Relaxed structures: Fm-3m Al(100) on Fm-3m Ir2P(100)

2 cells of Al(100) on 1 of Ir2P(100), with [010] along [011]; the film is strained by −1.7% and −1.7% in the plane and +2.0% along its normal. The learned potential PET-MAD placed the film on the substrate, for up to three pairs of terminations. DFT then relaxed up to 6 Å on each side of the interface, with the rest of the substrate held and the rest of the film rigid, and the same atoms of each slab alone.

The interface (12 Al, 10 Ir and 5 P atoms), relaxed in r2SCAN+rVV10:
27
Lattice="3.911 0 0 0 3.911 0 0 0 38.4" pbc="T T F"
P 1.956 1.954 7.109
Ir 0.002 1.954 8.355
Ir 1.958 3.909 8.355
P 0.002 0 9.738
Ir 0.002 1.955 11.121
Ir 1.958 3.91 11.12
P 1.956 1.956 12.491
Ir 1.956 0 13.874
Ir 0 1.956 13.874
P 3.91 0.001 15.247
Ir 1.953 0.002 16.629
Ir 3.909 1.958 16.629
P 1.952 1.959 17.976
Ir 1.951 0.004 19.425
Ir 3.907 1.96 19.425
Al 3.906 0.005 20.981
Al 1.951 1.96 21.117
Al 1.949 0.007 23.165
Al 3.905 1.963 23.164
Al 3.903 0.008 25.294
Al 1.948 1.964 25.302
Al 1.947 0.009 27.323
Al 3.903 1.964 27.323
Al 3.902 0.008 29.365
Al 1.947 1.963 29.365
Al 1.948 0.007 31.419
Al 3.904 1.962 31.419

The slab of Fm-3m Ir2P(100) alone (10 Ir and 5 P atoms), relaxed in r2SCAN+rVV10:
15
Lattice="3.911 0 0 0 3.911 0 0 0 25.6" pbc="T T F"
P 1.956 1.954 6.708
Ir 0.002 1.954 7.955
Ir 1.958 3.909 7.954
P 0.002 0 9.337
Ir 0.002 1.955 10.72
Ir 1.958 3.91 10.719
P 1.956 1.956 12.09
Ir 1.956 0 13.473
Ir 0 1.956 13.473
P 0.001 0 14.828
Ir 1.957 0.002 16.219
Ir 0.003 1.957 16.219
P 1.959 1.958 17.622
Ir 1.974 0.003 18.91
Ir 0.005 1.968 18.91

The strained slab of Fm-3m Al(100) alone (12 Al atoms), relaxed in r2SCAN+rVV10:
12
Lattice="3.911 0 0 0 3.911 0 0 0 24" pbc="T T F"
Al 3.899 0.014 6.895
Al 1.943 1.969 6.895
Al 1.943 0.014 8.929
Al 3.898 1.969 8.929
Al 3.898 0.013 10.953
Al 1.942 1.969 10.953
Al 1.942 0.013 13.019
Al 3.897 1.969 13.019
Al 3.897 0.013 15.062
Al 1.941 1.968 15.062
Al 1.943 0.011 17.116
Al 3.898 1.967 17.116
